Relaxed structures: I41/amd TiO2(101) on Fm-3m UN2(110)

2 cells of TiO2(101) on 2 of UN2(110), with [010] along [1-10]; the film is strained by +2.6% and −1.9% in the plane and −0.1% along its normal. The learned potential PET-MAD placed the film on the substrate, for up to three pairs of terminations. DFT then relaxed up to 6 Å on each side of the interface, with the rest of the substrate held and the rest of the film rigid, and the same atoms of each slab alone.

The interface (48 N, 48 O, 24 Ti and 24 U atoms), relaxed in r2SCAN+rVV10:
144
Lattice="3.7138 0 0 0 10.5042 0 0 0 56" pbc="T T F"
N 0.009 1.379 7.087
N 3.712 3.875 7.09
N 0.009 6.631 7.087
N 3.712 9.127 7.09
U 1.866 2.628 7.263
U 1.866 7.88 7.263
U 0.003 0 8.837
U 0.003 5.252 8.837
N 1.863 1.308 8.938
N 1.858 3.945 8.939
N 1.863 6.56 8.938
N 1.858 9.197 8.939
N 0.003 1.309 10.766
U 1.858 2.626 10.8
N 3.713 3.94 10.767
N 0.003 6.561 10.766
U 1.858 7.878 10.8
N 3.713 9.192 10.767
U 0 0 12.589
N 1.857 1.313 12.589
N 1.857 3.939 12.589
U 0 5.252 12.589
N 1.857 6.565 12.589
N 1.857 9.191 12.589
N 0 1.313 14.446
U 1.857 2.626 14.446
N 0 3.939 14.446
N 0 6.565 14.446
U 1.857 7.878 14.446
N 0 9.191 14.446
U 0 0 16.303
N 1.857 1.313 16.303
N 1.857 3.939 16.303
U 0 5.252 16.303
N 1.857 6.565 16.303
N 1.857 9.191 16.303
N 0 1.313 18.159
U 1.857 2.626 18.159
N 0 3.939 18.159
N 0 6.565 18.159
U 1.857 7.878 18.159
N 0 9.191 18.159
U 0 0 20.016
N 1.857 1.313 20.016
N 1.857 3.939 20.016
U 0 5.252 20.016
N 1.857 6.565 20.016
N 1.857 9.191 20.016
N 0 1.313 21.873
U 1.857 2.626 21.873
N 0 3.939 21.873
N 0 6.565 21.873
U 1.857 7.878 21.873
N 0 9.191 21.873
N 1.877 3.999 23.703
U 3.705 5.239 23.723
N 1.837 9.251 23.703
U 0.009 10.491 23.723
N 1.899 1.37 23.759
N 1.815 6.622 23.759
N 0.045 3.822 25.486
N 3.669 9.074 25.486
U 1.927 2.616 25.603
U 1.787 7.868 25.603
N 0.093 1.22 25.669
N 3.621 6.472 25.669
N 1.944 3.94 27.25
N 1.77 9.193 27.251
U 3.687 5.152 27.383
U 0.027 10.404 27.383
N 2.176 1.186 27.848
N 1.538 6.438 27.848
O 0.265 4.869 29.47
O 3.448 10.121 29.47
Ti 2.49 1.401 29.915
O 0.629 1.991 29.908
Ti 1.224 6.653 29.915
O 3.084 7.243 29.908
O 2.494 3.166 30.805
O 1.219 8.418 30.805
Ti 0.658 3.697 30.892
Ti 3.056 8.949 30.892
O 2.496 0.358 31.535
O 1.217 5.611 31.535
O 0.708 3.554 32.776
O 3.006 8.806 32.776
Ti 2.722 0.148 33.452
Ti 0.991 5.4 33.452
O 0.869 0.566 33.644
O 2.844 5.818 33.644
O 2.735 2.032 34.15
O 0.978 7.284 34.15
Ti 0.927 2.466 34.342
Ti 2.784 7.718 34.342
O 0.928 4.297 35.08
O 2.785 9.549 35.08
O 0.93 2.133 36.252
O 2.787 7.385 36.252
Ti 0.931 3.964 36.989
Ti 2.788 9.216 36.989
O 2.785 4.385 37.156
O 0.928 9.637 37.156
O 2.785 0.611 37.692
O 0.929 5.863 37.692
Ti 0.927 1.031 37.857
Ti 2.784 6.283 37.857
O 0.928 2.862 38.595
O 2.785 8.114 38.595
O 0.93 0.698 39.767
O 2.787 5.95 39.767
Ti 0.931 2.529 40.504
Ti 2.788 7.781 40.504
O 2.785 2.95 40.671
O 0.928 8.203 40.671
O 0.929 4.428 41.206
O 2.785 9.681 41.206
Ti 2.784 4.848 41.371
Ti 0.927 10.1 41.371
O 0.928 1.427 42.11
O 2.785 6.679 42.11
O 2.787 4.515 43.282
O 0.93 9.767 43.282
Ti 0.931 1.094 44.019
Ti 2.788 6.346 44.019
O 2.785 1.516 44.185
O 0.928 6.768 44.185
O 0.929 3.005 44.675
O 2.786 8.257 44.675
Ti 2.787 3.451 44.828
Ti 0.93 8.703 44.828
O 2.784 5.208 45.631
O 0.927 10.46 45.631
O 2.787 2.974 46.729
O 0.93 8.226 46.729
O 2.785 0.026 47.687
Ti 2.784 4.834 47.673
O 0.928 5.278 47.687
Ti 0.927 10.086 47.673
Ti 2.786 2.019 48.233
Ti 0.929 7.271 48.233
O 0.928 1.469 48.476
O 2.785 6.721 48.476
O 2.783 3.637 49.082
O 0.926 8.889 49.082

The strained slab of I41/amd TiO2(101) alone (48 O and 24 Ti atoms), relaxed in r2SCAN+rVV10:
72
Lattice="3.7138 0 0 0 10.5042 0 0 0 33.6" pbc="T T F"
O 0.926 5.201 6.896
O 2.783 10.454 6.896
O 0.926 2.119 7.518
O 2.783 7.371 7.518
Ti 2.783 1.558 7.735
Ti 0.926 6.81 7.735
O 2.783 3.564 8.28
Ti 0.925 3.997 8.312
O 0.926 8.816 8.28
Ti 2.782 9.249 8.312
O 2.783 0.613 9.248
O 0.926 5.865 9.248
O 0.926 3.626 10.343
O 2.783 8.878 10.343
Ti 2.783 0.122 11.148
Ti 0.926 5.374 11.148
O 0.926 0.576 11.302
O 2.783 5.828 11.302
O 2.783 2.078 11.803
O 0.926 7.33 11.804
Ti 0.925 2.478 11.959
Ti 2.782 7.73 11.959
O 0.926 4.309 12.698
O 2.783 9.562 12.698
O 0.928 2.146 13.87
O 2.785 7.398 13.87
Ti 0.929 3.977 14.607
Ti 2.785 9.229 14.607
O 2.783 4.398 14.773
O 0.926 9.65 14.773
O 2.783 0.624 15.309
O 0.926 5.876 15.309
Ti 0.925 1.043 15.474
Ti 2.782 6.295 15.474
O 0.926 2.875 16.212
O 2.783 8.127 16.212
O 0.928 0.711 17.385
O 2.785 5.963 17.385
Ti 0.929 2.542 18.122
Ti 2.785 7.794 18.122
O 2.783 2.963 18.288
O 0.926 8.215 18.288
O 0.926 4.441 18.824
O 2.783 9.693 18.824
Ti 2.782 4.861 18.989
Ti 0.925 10.113 18.989
O 0.926 1.44 19.727
O 2.783 6.692 19.727
O 2.785 4.528 20.899
O 0.928 9.78 20.899
Ti 0.929 1.107 21.636
Ti 2.785 6.359 21.636
O 2.783 1.528 21.803
O 0.926 6.78 21.803
O 0.927 3.018 22.292
O 2.784 8.27 22.292
Ti 2.785 3.463 22.445
Ti 0.928 8.715 22.445
O 2.782 5.221 23.249
O 0.925 10.473 23.249
O 2.785 2.986 24.346
O 0.928 8.239 24.346
O 2.783 0.039 25.304
Ti 2.782 4.847 25.29
O 0.926 5.291 25.304
Ti 0.925 10.099 25.29
Ti 2.784 2.032 25.851
Ti 0.927 7.284 25.851
O 0.926 1.482 26.093
O 2.783 6.734 26.093
O 2.781 3.65 26.7
O 0.924 8.902 26.7
